Relaxed point defects in TlPb3HfNb3O13 (R3)

Each is one defect in a periodic cell, named by the atoms that it adds and removes. Nearby atoms may have rearranged, and its site needn't be the most stable one. Unless it was free, the lattice is the bulk crystal's, which may come from another functional.

O in place of one Hf atom (Hf3Nb12O53Pb12Tl4, charge -6), loosely relaxed in r2SCAN:
84
Lattice="0 8.8149 6.1092 7.6339 -4.4074 6.1092 7.6339 4.4074 -6.1092" pbc="T T T"
Tl 7.542 4.352 -5.872
O 9.915 2.895 -1.957
O 7.466 7.123 -1.966
O 5.206 3.019 -1.875
O 8.635 4.978 -1.219
O 7.602 2.731 -0.253
O 6.143 5.242 -0.307
Nb 11.432 0.103 -0.039
Nb 1.956 3.296 -0.049
Nb 5.763 3.345 -0.015
Nb 9.485 3.533 -0.025
Nb 7.825 6.451 -0.023
Nb 5.776 9.83 -0.028
Tl 7.709 0.01 0.149
O 10.049 1.369 0.145
O 11.439 3.863 0.119
O 9.057 7.963 0.124
Tl 3.849 6.649 0.168
O 6.228 8.014 0.175
O 5.206 1.341 0.284
O 2.418 1.402 0.321
O 3.755 3.865 0.274
O 12.851 1.387 0.384
O 7.638 10.43 0.39
O 9.337 5.378 0.938
O 3.679 -0.522 1.858
O 11.433 -0.497 1.867
O 9.47 3.102 1.913
O 5.767 3.36 1.934
O 13.701 3.441 1.87
O 1.378 3.452 1.852
O 7.413 6.592 1.917
O 9.848 10.145 1.874
O 5.296 10.163 1.875
Pb 1.999 1.186 2.867
Pb 11.075 4.345 2.871
Pb 9.307 7.343 2.856
Pb 9.509 1.158 3.019
Pb 5.802 1.302 2.995
Pb 3.999 4.41 3.007
Hf 15.184 4.416 2.984
Pb 5.775 7.657 3.016
Pb 7.876 10.879 3.032
Hf 11.417 10.942 2.982
Pb 13.381 1.331 3.099
Pb 7.63 -2.196 3.167
Pb 13.309 7.662 3.273
O 3.852 2.233 3.783
O 11.418 2.223 3.815
O 7.655 8.746 3.793
O 5.32 -1.48 4.101
O 9.871 -1.452 4.12
O 7.628 2.309 4.062
O 1.39 5.3 4.102
O 9.308 5.334 4.092
O 13.784 5.39 4.105
O 5.8 5.471 4.066
O 11.571 9.224 4.087
O 3.672 9.281 4.127
O 7.593 -1.666 5.56
O 2.342 7.424 5.574
O 12.933 7.465 5.606
O 6.143 0.792 5.67
O 9.119 0.81 5.703
O 3.755 4.936 5.688
O 11.462 4.945 5.734
O 10.01 7.438 5.748
O 5.261 7.499 5.697
Nb 5.724 -1.053 5.991
Nb 7.718 2.239 5.976
Nb 1.93 5.518 5.963
Nb 5.808 5.489 5.983
Nb 9.601 5.556 5.972
Nb 3.883 8.816 6.066
O 6.263 3.611 6.228
Tl 3.936 2.285 6.291
O 7.641 6.029 6.314
O 9.041 3.591 6.361
O 7.537 1.646 7.869
O 5.243 5.763 7.875
O 9.902 5.668 8.021
Hf 11.44 6.617 9.094
Pb 9.571 3.487 9.204
O 7.628 4.442 9.94

O in place of one Hf atom (Hf3Nb12O53Pb12Tl4, charge -1, atomic moments summing to 0.9 μB), loosely relaxed in r2SCAN:
84
Lattice="0 8.8149 6.1092 7.6339 -4.4074 6.1092 7.6339 4.4074 -6.1092" pbc="T T T"
O 7.598 7.111 -2.059
O 9.953 3.047 -2.038
O 5.34 2.937 -1.947
O 9.075 5.251 -0.635
O 7.643 2.813 -0.307
O 6.234 5.252 -0.3
Nb 7.746 6.623 -0.281
Nb 9.538 3.213 -0.223
Nb 5.728 9.767 -0.054
Nb 5.665 3.409 -0.043
Tl 7.663 0.026 0.084
Tl 3.818 6.583 0.115
Tl 11.414 6.564 0.089
O 3.777 3.878 0.201
O 5.234 1.332 0.271
O 2.408 1.399 0.304
O 11.414 3.855 0.31
O 12.837 1.385 0.41
O 10.027 1.478 0.405
O 6.27 7.948 0.363
O 8.993 7.928 0.419
O 7.635 10.438 0.38
O 1.498 3.549 1.831
O 3.714 -0.49 1.859
O 5.769 3.325 1.894
O 13.766 3.479 1.871
O 9.162 4.006 1.858
O 7.892 5.889 1.9
O 9.937 10.065 1.884
O 5.37 10.177 1.89
O 11.482 -0.395 1.96
O 7.998 4.593 2.286
Pb 13.275 1.199 2.783
Pb 2.048 1.05 2.889
Pb 5.846 1.315 2.925
Pb 3.912 4.329 2.934
Pb 9.567 7.858 2.915
Pb 7.437 10.936 2.871
Pb 9.632 0.96 3.051
Pb 5.682 7.658 3.127
Pb 11.442 4.459 3.174
O 7.591 8.777 3.624
O 3.836 2.167 3.684
O 11.424 2.214 3.67
O 7.584 2.516 4.042
O 5.955 5.382 4.043
O 5.296 -1.488 4.149
O 9.951 -1.312 4.08
O 13.81 5.267 4.136
O 9.485 5.476 4.13
O 3.763 9.269 4.104
O 1.438 5.151 4.174
O 11.35 9.322 4.174
O 7.609 -1.643 5.623
O 9.068 0.827 5.631
O 2.358 7.407 5.643
O 5.232 7.446 5.63
O 6.174 0.809 5.692
O 3.782 4.925 5.696
O 11.514 4.898 5.701
O 12.85 7.421 5.681
Nb 7.714 2.246 5.856
Nb 5.697 5.401 5.875
O 9.991 7.516 5.89
Nb 9.468 -1.172 6.011
Nb 5.65 -1.016 6.025
Nb 1.885 5.593 5.996
Nb 9.464 5.586 5.97
Nb 3.911 8.836 6.036
Nb 11.54 8.762 6.028
Tl 15.262 8.803 6.098
O 6.213 3.579 6.38
O 9.031 3.613 6.378
O 7.61 6.032 6.361
O 7.567 1.806 7.977
O 9.997 5.639 7.992
O 5.371 5.745 7.973
Pb 5.871 3.228 8.888
Pb 9.58 3.503 8.937
Hf 7.643 0.079 8.988
Hf 3.845 6.549 9.012
Pb 7.403 6.582 9.021
Hf 11.435 6.615 9.091
O 7.628 4.425 9.659

O in place of one Hf atom (Hf3Nb12O53Pb12Tl4, charge -3, atomic moments summing to 0.8 μB), loosely relaxed in r2SCAN:
84
Lattice="0 8.8149 6.1092 7.6339 -4.4074 6.1092 7.6339 4.4074 -6.1092" pbc="T T T"
Tl 7.599 4.415 -6.03
O 5.347 3.087 -2.005
O 10.066 3.109 -1.958
O 7.561 7.171 -2.028
O 6.201 5.309 -0.672
O 7.631 2.755 -0.374
O 9.04 5.211 -0.392
Nb 5.687 3.383 -0.137
Nb 7.713 6.601 -0.115
Nb 9.498 3.218 -0.048
Nb 13.294 3.309 -0.021
Tl 7.591 0.017 0.113
O 5.238 1.387 0.13
Tl 3.788 6.612 0.123
Tl 11.434 6.601 0.137
O 9.107 8.033 0.067
O 10.02 1.349 0.242
O 6.176 8.026 0.187
O 12.857 1.397 0.282
O 11.491 3.859 0.265
O 2.429 1.414 0.406
O 3.908 3.862 0.386
O 7.662 10.431 0.388
O 6.531 4.284 1.692
O 11.445 -0.455 1.832
O 7.668 6.602 1.808
O 9.982 10.189 1.82
O 3.744 -0.442 1.872
O 9.461 3.379 1.889
O 13.819 3.532 1.851
O 1.605 3.56 1.937
O 5.402 10.237 1.877
O 5.943 3.155 2.039
Pb 2.048 0.92 2.904
Pb 9.567 1.235 2.897
Pb 5.876 7.465 2.92
Pb 7.5 10.871 2.901
Pb 11.181 4.401 2.951
Pb 9.454 7.601 3.041
Pb 13.405 1.283 3.083
Pb 3.588 4.29 3.078
Pb 2.015 7.809 3.102
Pb 5.772 0.945 3.276
O 3.796 2.085 3.746
O 11.449 2.255 3.735
O 7.612 8.768 3.728
O 7.682 2.342 4.042
O 1.558 5.361 4.033
O 5.39 -1.384 4.089
O 9.33 5.41 4.067
O 13.909 5.419 4.136
O 6.089 5.507 4.105
O 3.669 9.333 4.101
O 11.456 9.309 4.095
O 10.076 -1.308 4.191
O 6.165 0.799 5.602
O 3.814 4.941 5.636
O 2.361 7.463 5.552
O 9.995 7.479 5.627
O 12.892 7.455 5.609
O 7.679 -1.649 5.684
O 11.471 4.978 5.683
O 5.218 7.467 5.714
O 9.127 0.812 5.775
Nb 7.726 2.223 5.904
Nb 5.698 5.416 5.905
Nb 9.459 5.543 5.95
Nb 9.5 -1.16 6.021
Nb 13.305 5.429 6.011
Nb 3.907 8.835 6.01
Nb 11.493 8.77 5.992
Nb 1.866 5.566 6.05
O 6.238 3.575 6.296
O 9.062 3.602 6.313
O 7.638 6.028 6.433
O 7.517 1.759 7.925
O 9.972 5.773 7.933
O 5.411 5.795 7.968
Pb 7.499 6.482 8.933
Pb 5.865 3.136 9.045
Hf 11.43 6.634 9.036
Hf 7.679 0.061 9.058
Hf 3.866 6.576 9.081
O 7.657 4.364 9.75

O in place of one Hf atom (Hf3Nb12O53Pb12Tl4, charge -5, atomic moments summing to 0.8 μB), loosely relaxed in r2SCAN:
84
Lattice="0 8.8149 6.1092 7.6339 -4.4074 6.1092 7.6339 4.4074 -6.1092" pbc="T T T"
Tl 7.537 4.355 -5.899
O 9.917 2.91 -1.943
O 5.221 3.012 -1.876
O 7.451 7.129 -1.95
O 8.637 4.994 -1.118
O 6.135 5.249 -0.308
O 7.613 2.741 -0.24
Nb 11.435 0.098 -0.029
Nb 1.96 3.302 -0.041
Nb 5.782 3.362 -0.022
Nb 9.528 3.524 -0.031
Nb 7.831 6.504 -0.023
Nb 5.766 9.832 -0.02
Tl 7.68 0.003 0.115
O 11.459 3.833 0.138
Tl 3.829 6.642 0.137
O 9.034 7.998 0.141
O 10.052 1.386 0.2
O 6.236 8.011 0.22
O 5.222 1.334 0.282
O 2.424 1.399 0.345
O 3.755 3.868 0.273
O 12.855 1.381 0.384
O 7.629 10.44 0.391
O 9.623 5.551 0.942
O 3.678 -0.511 1.867
O 11.441 -0.505 1.865
O 9.415 3.211 1.904
O 5.75 3.347 1.937
O 1.39 3.442 1.865
O 13.715 3.439 1.867
O 7.471 6.485 1.903
O 5.302 10.17 1.881
O 9.838 10.154 1.876
Pb 1.992 1.131 2.85
Pb 11.125 4.383 2.882
Pb 9.363 7.387 2.867
Pb 9.491 1.207 2.98
Pb 5.827 1.299 2.973
Pb 3.99 4.408 2.995
Hf 15.188 4.415 2.981
Pb 5.785 7.596 2.986
Pb 7.822 10.863 2.998
Hf 11.412 10.943 2.984
Pb 13.369 1.323 3.085
Pb 7.675 -2.21 3.171
Pb 13.301 7.662 3.276
O 3.831 2.204 3.806
O 11.402 2.235 3.782
O 7.637 8.724 3.752
O 5.317 -1.49 4.105
O 9.873 -1.451 4.124
O 7.622 2.32 4.067
O 1.38 5.308 4.11
O 9.33 5.348 4.092
O 5.796 5.449 4.07
O 13.78 5.378 4.116
O 11.541 9.229 4.099
O 3.68 9.272 4.128
O 7.602 -1.664 5.56
O 2.349 7.426 5.578
O 12.92 7.461 5.602
O 6.088 0.812 5.674
O 9.094 0.805 5.715
O 3.735 4.865 5.684
O 11.457 4.937 5.747
O 5.246 7.474 5.7
O 9.992 7.446 5.754
Nb 5.745 -1.068 5.984
Nb 7.702 2.234 5.984
Nb 5.791 5.479 5.991
Nb 1.932 5.553 5.966
Nb 9.595 5.56 5.97
Tl 3.929 2.271 6.135
Nb 3.893 8.827 6.064
O 6.18 3.559 6.246
O 7.621 5.995 6.325
O 9.004 3.596 6.368
O 7.533 1.651 7.881
O 5.206 5.736 7.867
O 9.89 5.676 8.025
Hf 11.44 6.611 9.101
Pb 9.571 3.477 9.188
O 7.623 4.42 9.931

O in place of one Nb atom (Hf4Nb11O53Pb12Tl4, charge +1, atomic moments summing to 1.7 μB), loosely relaxed in r2SCAN:
84
Lattice="0 8.8149 6.1092 7.6339 -4.4074 6.1092 7.6339 4.4074 -6.1092" pbc="T T T"
Pb 9.559 5.27 -3.066
O 5.391 2.877 -1.96
O 7.734 7.065 -1.957
O 10.261 3.167 -1.845
O 7.687 2.639 -0.526
O 9.043 5.156 -0.518
O 6.246 5.205 -0.447
Nb 9.39 3.219 -0.095
Nb 5.619 3.399 -0.072
Nb 7.732 6.586 -0.098
Nb 3.806 0.116 -0.029
Nb 11.62 0.097 -0.04
Tl 3.832 6.586 0.021
O 5.225 1.333 0.339
O 3.824 3.81 0.339
O 9.384 7.769 0.333
O 13.087 1.139 0.42
O 2.37 1.374 0.364
O 10.2 1.47 0.387
O 11.497 4.705 0.391
O 6.36 7.991 0.351
O 7.692 10.413 0.393
O 3.586 -0.511 1.825
O 6.269 3.458 1.773
O 1.484 3.611 1.807
O 9.269 3.594 1.84
O 10.056 10.042 1.837
O 11.336 -0.512 1.866
O 7.64 6.126 1.889
O 5.418 10.134 1.911
O 13.55 3.425 2.286
Pb 13.428 1.291 2.843
Pb 3.47 4.407 2.848
Pb 5.939 7.551 2.811
Pb 9.669 0.918 2.918
Pb 5.712 1.126 2.922
Hf 15.18 4.356 2.946
Pb 9.673 7.9 2.913
Pb 7.433 10.954 2.881
Pb 7.479 -2.153 3.029
Hf 7.678 4.349 2.974
Pb 11.47 4.3 3.021
O 5.548 -1.214 3.613
O 7.691 8.791 3.556
O 11.411 2.101 3.657
O 3.678 2.222 3.651
O 10.11 -1.235 4.145
O 7.454 2.634 4.13
O 6.251 5.286 4.123
O 3.662 9.279 4.136
O 1.484 5.108 4.155
O 9.172 5.063 4.191
O 13.898 5.359 4.194
O 11.45 9.323 4.155
O 7.768 -1.972 5.448
O 5.696 1 5.475
O 3.844 4.907 5.547
O 8.845 0.758 5.593
O 2.366 7.401 5.57
O 10.035 7.402 5.622
O 11.506 4.882 5.655
O 5.189 7.397 5.729
O 12.895 7.384 5.696
Tl 3.831 2.666 5.817
Tl 7.51 -4.26 5.974
Nb 9.358 -1.167 5.956
O 5.095 -0.087 6.016
Nb 7.702 2.293 6.049
Nb 13.321 5.482 6.008
Nb 1.881 5.634 6.017
Nb 5.735 5.584 5.979
Nb 9.566 5.628 5.999
Tl 7.646 8.791 6.105
O 5.981 3.446 6.392
O 7.657 5.959 6.405
O 8.997 3.521 6.497
O 7.375 1.627 7.877
O 10.063 5.583 7.946
O 5.379 5.554 7.963
Pb 5.777 3.264 8.951
Pb 9.672 3.508 9.117
Hf 3.957 6.622 9.101
Hf 11.488 6.587 9.088
O 7.607 4.362 9.809

O in place of one Nb atom (Hf4Nb11O53Pb12Tl4, charge +3, atomic moments summing to 1.7 μB), loosely relaxed in r2SCAN:
84
Lattice="0 8.8149 6.1092 7.6339 -4.4074 6.1092 7.6339 4.4074 -6.1092" pbc="T T T"
O 5.343 3 -1.966
O 7.56 7.143 -1.964
O 10.297 3.216 -1.827
O 8.922 5.26 -0.7
O 7.733 2.866 -0.396
O 6.177 5.301 -0.387
Nb 5.686 3.477 -0.115
Nb 9.507 3.478 -0.053
Nb 7.748 6.712 -0.107
Nb 3.973 0.11 -0.043
Tl 7.695 0.066 -0.031
Nb 11.519 0.144 -0.022
O 5.374 1.358 0.243
O 3.807 3.771 0.344
O 9.355 7.836 0.315
O 7.687 10.972 0.322
O 13.181 0.954 0.448
O 10.359 1.651 0.424
O 6.502 8.215 0.423
O 2.581 1.359 0.501
O 11.017 4.907 0.696
O 11.241 -0.519 1.841
O 1.457 3.567 1.826
O 3.834 -0.528 1.863
O 6.104 3.512 1.875
O 9.188 3.487 1.943
O 7.625 6.134 1.865
O 9.904 10.115 1.888
O 5.42 10.253 1.89
O 13.45 3.513 2.197
Pb 3.601 4.337 2.742
Pb 5.83 1.298 2.813
Pb 13.427 1.349 2.847
Pb 11.397 4.238 2.801
Pb 5.901 7.607 2.809
Pb 2.042 0.88 2.941
Pb 9.603 0.966 2.865
Hf 15.159 4.376 2.916
Pb 9.596 7.824 2.907
Pb 7.466 10.995 2.901
Hf 7.634 4.383 2.979
Pb 2.116 7.84 2.972
O 11.378 2.137 3.601
O 7.655 8.808 3.552
O 3.787 2.221 3.665
O 5.529 -1.312 4.124
O 7.422 2.638 4.119
O 3.739 9.294 4.137
O 10.043 -1.271 4.15
O 9.163 5.135 4.165
O 1.394 5.189 4.183
O 6.232 5.3 4.171
O 13.887 5.383 4.186
O 11.324 9.318 4.167
O 5.819 0.554 5.32
O 5.554 -0.759 5.37
O 7.943 -2.416 5.549
O 2.509 7.399 5.549
O 12.844 7.422 5.537
O 8.713 0.612 5.618
O 11.487 4.909 5.711
O 3.808 4.964 5.681
O 5.294 7.386 5.705
O 10.039 7.392 5.671
Tl 14.963 8.671 5.808
Tl 3.824 2.418 5.892
Nb 1.93 5.669 5.948
Nb 9.413 -1.305 5.988
Nb 7.699 2.203 6.017
Nb 5.701 5.543 6.002
Nb 9.545 5.612 6.002
Nb 13.261 5.56 5.986
Tl 11.453 2.184 6.084
O 5.866 3.322 6.34
O 9.003 3.444 6.41
O 7.649 5.868 6.49
O 7.365 1.673 7.895
O 9.962 5.588 8.009
O 5.397 5.716 8.055
Pb 5.755 3.112 8.941
Pb 7.627 6.446 9.03
Hf 3.784 6.527 9.053
Hf 11.471 6.611 9.094
O 7.639 4.223 9.699

O in place of one Nb atom (Hf4Nb11O53Pb12Tl4, charge -1), loosely relaxed in r2SCAN:
84
Lattice="0 8.8149 6.1092 7.6339 -4.4074 6.1092 7.6339 4.4074 -6.1092" pbc="T T T"
Tl 7.658 4.382 -6.07
O 5.337 2.967 -1.984
O 10.092 3.12 -1.899
O 7.642 7.197 -1.93
O 8.87 5.192 -0.658
O 7.641 2.808 -0.393
O 6.158 5.266 -0.427
Nb 11.67 0.073 -0.059
Nb 5.714 3.406 -0.146
Nb 7.712 6.581 -0.136
Nb 9.543 3.325 -0.017
O 5.282 1.344 0.271
O 3.838 3.799 0.345
O 9.328 7.774 0.341
O 6.221 7.979 0.349
O 13.005 1.214 0.437
O 2.478 1.364 0.418
O 10.182 1.507 0.378
O 7.727 10.28 0.433
O 10.974 4.551 0.574
O 11.306 -0.513 1.831
O 1.487 3.556 1.827
O 3.733 -0.475 1.867
O 9.014 3.39 1.944
O 6.042 3.553 1.899
O 7.607 6.161 1.894
O 9.989 10.08 1.936
O 5.413 10.213 1.898
O 13.591 3.514 2.181
Pb 13.442 1.356 2.746
Pb 3.672 4.343 2.666
Pb 1.992 0.921 2.824
Pb 9.65 1.036 2.775
Pb 5.835 1.297 2.82
Pb 11.557 4.377 2.819
Pb 7.529 10.919 2.847
Pb 5.89 7.515 2.892
Pb 9.63 7.819 2.869
Hf 7.61 4.392 2.978
O 11.425 2.163 3.473
O 7.675 8.749 3.544
O 3.775 2.201 3.557
O 10.091 -1.245 4.126
O 5.385 -0.996 4.086
O 1.501 5.168 4.143
O 3.682 9.297 4.136
O 7.385 2.709 4.17
O 9.093 5.168 4.176
O 6.192 5.354 4.179
O 13.922 5.416 4.195
O 11.456 9.339 4.151
O 7.832 -2.034 5.426
O 5.641 -0.513 5.398
O 5.751 0.893 5.371
O 8.827 0.73 5.642
O 2.439 7.338 5.628
O 9.994 7.415 5.624
O 11.477 4.941 5.727
O 5.235 7.394 5.687
O 12.894 7.4 5.651
Tl 3.781 2.226 5.825
O 3.851 4.808 5.75
Nb 9.409 -1.256 5.951
Tl 11.451 2.161 5.985
Nb 7.729 2.252 6.039
Nb 13.338 5.415 6.048
Nb 1.93 5.53 5.962
Nb 9.56 5.631 5.981
Nb 3.942 8.837 6.032
Nb 5.729 5.437 6.078
Tl 7.69 8.831 6.085
O 9.04 3.502 6.434
O 6.061 3.491 6.457
O 7.647 5.93 6.482
O 7.418 1.714 7.926
O 9.951 5.624 8.006
O 5.404 5.856 8.053
Hf 7.58 -0.012 9.017
Pb 5.838 3.181 9.094
Pb 9.673 3.485 9.069
Hf 3.787 6.595 9.098
Pb 7.582 6.552 9.109
Hf 11.456 6.618 9.065
O 7.673 4.339 9.702

O in place of one Nb atom (Hf4Nb11O53Pb12Tl4, charge -3), loosely relaxed in r2SCAN:
84
Lattice="0 8.8149 6.1092 7.6339 -4.4074 6.1092 7.6339 4.4074 -6.1092" pbc="T T T"
Tl 7.63 4.43 -6.03
O 5.313 3.016 -2.025
O 10.106 3.172 -1.902
O 7.769 7.126 -1.944
O 7.597 2.791 -0.47
O 6.185 5.292 -0.469
O 8.998 5.228 -0.385
Nb 5.76 3.431 -0.177
Nb 7.758 6.63 -0.099
Tl 7.659 0.005 0.01
Nb 9.609 3.256 0.03
O 5.258 1.383 0.219
O 10.035 1.362 0.324
O 3.839 3.828 0.323
O 6.206 8 0.32
O 9.043 8.013 0.429
O 7.663 10.439 0.431
O 12.909 1.217 0.472
O 2.479 1.396 0.465
O 11.159 4.011 0.672
O 11.254 -0.534 1.814
O 1.481 3.597 1.815
O 3.74 -0.471 1.851
O 8.901 3.327 1.925
O 6.02 3.588 1.869
O 7.555 6.183 1.926
O 5.394 10.211 1.903
O 9.957 10.145 1.951
O 13.613 3.471 2.289
Pb 3.751 4.286 2.676
Pb 9.632 0.986 2.812
Pb 13.415 1.316 2.766
Pb 9.619 7.898 2.85
Pb 2.053 0.971 2.877
Pb 5.857 1.257 2.856
Pb 11.579 4.309 2.866
Pb 5.874 7.527 2.937
Pb 7.492 10.979 2.912
Hf 7.587 4.407 2.982
O 11.406 2.111 3.519
O 3.844 2.176 3.457
O 7.646 8.793 3.56
O 5.516 -1.144 3.989
O 10.1 -1.22 4.114
O 3.644 9.316 4.13
O 11.443 9.344 4.124
O 7.344 2.741 4.181
O 9.097 5.125 4.151
O 1.467 5.225 4.169
O 6.147 5.359 4.17
O 13.923 5.431 4.196
O 5.99 0.827 5.214
O 5.669 -0.602 5.346
O 7.891 -2.018 5.393
O 8.939 0.771 5.637
O 2.365 7.441 5.626
O 9.995 7.398 5.586
O 12.876 7.417 5.633
O 11.478 4.949 5.699
O 5.246 7.461 5.656
O 3.817 5.004 5.8
Nb 9.463 -1.243 5.972
Nb 7.73 2.206 6.015
Tl 11.442 2.157 6.041
Nb 1.859 5.615 5.997
Nb 9.495 5.623 5.97
Nb 3.954 8.848 6.03
Nb 11.616 8.866 6.026
Tl 3.865 2.105 6.076
Nb 5.675 5.421 6.087
Nb 13.31 5.424 6.052
O 9.03 3.494 6.411
O 7.658 6.012 6.433
O 6.182 3.605 6.493
O 7.373 1.655 7.889
O 9.976 5.592 7.972
O 5.405 5.892 8.045
Hf 7.603 -0.026 9.062
Pb 5.848 3.161 9.105
Pb 9.668 3.483 9.101
Hf 3.803 6.641 9.12
Hf 11.433 6.613 9.057
Pb 7.566 6.584 9.16
O 7.666 4.332 9.727

O in place of one Nb atom (Hf4Nb11O53Pb12Tl4, charge -5), loosely relaxed in r2SCAN:
84
Lattice="0 8.8149 6.1092 7.6339 -4.4074 6.1092 7.6339 4.4074 -6.1092" pbc="T T T"
O 9.766 2.873 -1.978
O 5.346 2.991 -1.927
O 7.703 7.124 -1.935
O 8.991 5.22 -0.456
O 6.193 5.244 -0.354
O 7.588 2.77 -0.273
Nb 5.739 3.333 -0.071
Nb 9.592 3.341 -0.091
Nb 7.654 6.635 -0.1
Tl 7.649 0.029 -0.007
Nb 3.872 0.06 -0.036
Nb 11.505 0.094 -0.021
Tl 11.5 6.563 0.04
O 2.458 1.376 0.427
O 5.249 1.352 0.359
O 10.041 1.389 0.411
O 3.834 3.809 0.39
O 6.208 7.982 0.362
O 9.039 7.984 0.408
O 7.634 10.445 0.351
O 12.914 1.195 0.452
O 11.222 3.995 0.483
O 3.651 -0.488 1.899
O 11.425 -0.505 1.919
O 1.431 3.414 1.877
O 9.055 3.441 1.916
O 7.645 6.202 1.945
O 5.384 10.056 1.916
O 9.855 10.109 1.896
O 6.041 3.571 1.978
O 13.617 3.458 2.182
Pb 13.326 1.266 2.722
Pb 11.639 4.363 2.732
Pb 1.962 1.176 2.808
Pb 9.49 1.284 2.827
Pb 5.797 7.817 2.755
Pb 9.514 7.761 2.782
Pb 7.761 11.006 2.793
Pb 3.998 4.341 2.913
Hf 7.633 4.408 2.982
Hf 3.904 11.009 2.984
Hf 11.419 11.005 3.022
Pb 8.009 -2.098 3.067
Pb 5.688 0.925 3.235
O 5.7 -1.624 3.455
O 11.391 2.215 3.502
O 7.66 8.844 3.498
O 3.791 2.194 3.614
O 10.135 -1.346 4.164
O 7.852 2.756 4.167
O 6.099 5.146 4.173
O 1.392 5.21 4.159
O 9.054 5.314 4.173
O 13.826 5.281 4.156
O 3.822 9.277 4.166
O 11.432 9.29 4.162
O 4.754 -0.946 4.393
O 7.881 -1.858 5.411
O 6.127 1.163 5.497
O 3.788 4.933 5.54
O 9.036 0.795 5.746
O 11.466 4.959 5.684
O 2.404 7.409 5.669
O 12.856 7.393 5.695
O 5.248 7.417 5.785
O 10.021 7.409 5.797
Nb 2.008 5.545 5.929
Nb 9.486 -1.103 6.01
Nb 7.593 2.186 6.023
Tl 11.431 2.178 6.028
Nb 9.627 5.524 5.984
Nb 13.425 5.573 5.987
Tl 7.611 -4.277 6.062
Nb 5.809 5.549 6.073
O 9.074 3.627 6.522
O 7.618 6.057 6.474
O 6.292 3.63 6.563
O 5.034 5.467 7.875
O 7.64 1.737 8.003
O 9.995 5.644 8.061
Pb 9.522 3.387 8.873
Pb 5.775 3.464 8.939
Hf 7.585 -0.032 9.028
O 7.687 4.469 9.615

O in place of one Nb atom (Hf4Nb11O53Pb12Tl4, charge +2, atomic moments summing to 0.9 μB), loosely relaxed in r2SCAN:
84
Lattice="0 8.8149 6.1092 7.6339 -4.4074 6.1092 7.6339 4.4074 -6.1092" pbc="T T T"
O 5.314 3.007 -1.959
O 10.213 3.168 -1.863
O 7.565 7.174 -1.943
O 8.853 5.233 -0.707
O 7.697 2.885 -0.394
O 6.156 5.31 -0.367
Nb 5.772 3.453 -0.136
Nb 7.746 6.688 -0.117
Nb 3.971 0.104 -0.041
Tl 7.706 0.088 -0.024
Nb 11.529 0.124 -0.034
Nb 9.587 3.507 -0.015
O 5.371 1.347 0.248
O 3.802 3.734 0.343
O 9.382 7.788 0.318
O 7.657 10.979 0.321
O 13.187 0.95 0.4
O 10.361 1.647 0.43
O 6.505 8.224 0.443
O 2.581 1.344 0.519
O 11.034 4.802 0.512
O 11.256 -0.526 1.827
O 1.477 3.574 1.827
O 3.82 -0.535 1.874
O 6.048 3.525 1.902
O 9.115 3.491 1.925
O 7.611 6.151 1.887
O 9.867 10.102 1.892
O 5.403 10.25 1.907
O 13.562 3.473 2.111
Pb 3.677 4.317 2.675
Pb 9.665 1.041 2.847
Pb 5.851 1.288 2.822
Pb 13.466 1.348 2.795
Pb 11.563 4.34 2.843
Pb 5.894 7.627 2.79
Pb 2.053 0.864 2.928
Pb 9.56 7.794 2.904
Hf 11.376 10.919 2.936
Pb 7.468 10.993 2.916
Hf 7.614 4.389 2.977
Pb 2.096 7.844 2.973
O 11.45 2.123 3.571
O 7.642 8.806 3.561
O 3.806 2.199 3.652
O 5.496 -1.266 4.132
O 10.036 -1.25 4.143
O 7.402 2.657 4.14
O 3.733 9.296 4.147
O 1.366 5.202 4.205
O 9.056 5.173 4.221
O 6.193 5.299 4.18
O 13.832 5.322 4.178
O 11.301 9.303 4.162
O 5.855 0.621 5.315
O 5.592 -0.72 5.384
O 7.981 -2.433 5.546
O 12.845 7.417 5.527
O 8.739 0.628 5.634
O 2.486 7.409 5.555
O 3.796 4.959 5.698
O 5.286 7.381 5.731
O 10.039 7.383 5.679
O 11.471 4.928 5.788
Tl 15.001 8.674 5.81
Tl 3.82 2.409 5.86
Nb 1.953 5.656 5.935
Nb 9.463 -1.292 5.999
Tl 11.463 2.149 6.027
Nb 7.697 2.194 6.025
Nb 5.722 5.542 6.023
Nb 9.557 5.594 6.006
Nb 13.284 5.561 5.999
O 5.843 3.323 6.356
O 8.999 3.447 6.423
O 7.626 5.858 6.535
O 7.358 1.7 7.908
O 9.899 5.609 8.059
O 5.367 5.695 8.077
Pb 5.731 3.166 8.938
Hf 7.526 -0.039 8.995
Pb 7.658 6.46 9.045
Hf 11.453 6.615 9.093
O 7.632 4.23 9.707
